Relaxed structures from a DFT study of GeH4 adsorbed on Si(111), with one H on each top Si atom

They can include metastable forms and reference structures, such as a clean host or a free molecule. Learned potentials proposed many of the starting structures, and made any amorphous part.

A slab (GeH22Si54), relaxed in r2SCAN+rVV10 with the first 27 atoms held:
77
Lattice="11.531 0 0 -5.7655 9.9862 0 0 0 27" pbc="T T F"
H 1.922 1.11 5
H 5.766 1.11 5
H 9.609 1.11 5
H 0 4.438 5
H 3.844 4.438 5
H 7.687 4.438 5
H -1.922 7.767 5
H 1.922 7.767 5
H 5.766 7.767 5
Si 1.922 1.11 6.496
Si 5.766 1.11 6.496
Si 9.609 1.11 6.496
Si 0 4.438 6.496
Si 3.844 4.438 6.496
Si 7.687 4.438 6.496
Si -1.922 7.767 6.496
Si 1.922 7.767 6.496
Si 5.766 7.767 6.496
Si 0 0 7.28
Si 3.844 0 7.28
Si 7.687 0 7.28
Si -1.922 3.329 7.28
Si 1.922 3.329 7.28
Si 5.766 3.329 7.28
Si -3.844 6.657 7.28
Si 0 6.657 7.28
Si 3.844 6.657 7.28
Si 0 0 9.629
Si 3.844 0 9.629
Si 7.687 0 9.629
Si -1.922 3.328 9.629
Si 1.922 3.329 9.63
Si 5.765 3.328 9.629
Si -3.844 6.658 9.627
Si 0.002 6.657 9.63
Si 3.842 6.657 9.63
Si 0.001 2.218 10.416
Si 3.844 2.219 10.417
Si 7.688 2.219 10.416
Si -1.922 5.548 10.411
Si 1.922 5.547 10.424
Si 5.767 5.548 10.413
Si -3.843 8.876 10.414
Si 0.001 8.876 10.416
Si 3.844 8.876 10.416
Si 0 2.217 12.767
Si 3.844 2.219 12.77
Si 7.688 2.219 12.768
Si -1.924 5.549 12.76
Si 1.923 5.547 12.779
Si 5.768 5.548 12.762
Si -3.843 8.875 12.764
Si 0.001 8.876 12.767
Si 3.844 8.876 12.767
Si 1.923 1.106 13.529
Si 5.767 1.109 13.53
Si 9.61 1.109 13.53
Si -0.006 4.437 13.523
Si 3.851 4.438 13.53
Si 7.688 4.439 13.527
Si -1.921 7.766 13.527
Si 1.923 7.77 13.532
Si 5.767 7.766 13.527
H 1.921 1.094 15.024
H 5.767 1.108 15.026
H 9.611 1.109 15.026
H -0.037 4.437 15.018
H 3.875 4.44 15.025
H 7.69 4.442 15.022
H -1.921 7.763 15.023
H 1.923 7.781 15.028
H 5.768 7.764 15.023
H 1.966 3.17 16.698
H 1.88 5.647 16.814
Ge 1.592 4.359 17.571
H 0.112 4.292 17.912
H 2.412 4.328 18.852

A slab (GeH22Si54), relaxed in r2SCAN+rVV10 with the first 27 atoms held:
77
Lattice="11.531 0 0 -5.7655 9.9862 0 0 0 27" pbc="T T F"
H 1.922 1.11 5
H 5.766 1.11 5
H 9.609 1.11 5
H 0 4.438 5
H 3.844 4.438 5
H 7.687 4.438 5
H -1.922 7.767 5
H 1.922 7.767 5
H 5.766 7.767 5
Si 1.922 1.11 6.496
Si 5.766 1.11 6.496
Si 9.609 1.11 6.496
Si 0 4.438 6.496
Si 3.844 4.438 6.496
Si 7.687 4.438 6.496
Si -1.922 7.767 6.496
Si 1.922 7.767 6.496
Si 5.766 7.767 6.496
Si 0 0 7.28
Si 3.844 0 7.28
Si 7.687 0 7.28
Si -1.922 3.329 7.28
Si 1.922 3.329 7.28
Si 5.766 3.329 7.28
Si -3.844 6.657 7.28
Si 0 6.657 7.28
Si 3.844 6.657 7.28
Si 0 0 9.63
Si 3.843 -0.001 9.63
Si 7.688 -0.001 9.63
Si -1.921 3.329 9.629
Si 1.922 3.329 9.629
Si 5.766 3.329 9.626
Si -3.843 6.658 9.63
Si 0 6.657 9.629
Si 3.844 6.658 9.629
Si 0.001 2.219 10.417
Si 3.845 2.219 10.413
Si 7.687 2.22 10.411
Si -1.921 5.548 10.417
Si 1.922 5.548 10.417
Si 5.766 5.547 10.413
Si -3.843 8.876 10.42
Si 0.001 8.876 10.417
Si 3.845 8.876 10.42
Si 0.003 2.22 12.769
Si 3.846 2.219 12.763
Si 7.686 2.22 12.76
Si -1.921 5.548 12.768
Si 1.923 5.548 12.769
Si 5.767 5.546 12.763
Si -3.844 8.876 12.773
Si 0.001 8.876 12.768
Si 3.845 8.876 12.773
Si 1.927 1.112 13.53
Si 5.768 1.11 13.528
Si 9.608 1.113 13.522
Si 0.002 4.438 13.531
Si 3.846 4.437 13.528
Si 7.689 4.437 13.527
Si -1.92 7.766 13.532
Si 1.922 7.766 13.533
Si 5.767 7.761 13.531
H 1.941 1.123 15.024
H 5.77 1.112 15.023
H 9.589 1.131 15.016
H 0.001 4.437 15.027
H 3.849 4.436 15.024
H 7.687 4.434 15.023
H 5.766 7.741 15.026
H -1.918 7.766 15.028
H 1.92 7.765 15.028
H -5.495 9.912 16.602
H 3.706 9.292 17.188
Ge 10.688 0.109 17.622
H 10.319 1.582 17.708
H 5.394 9.608 18.984
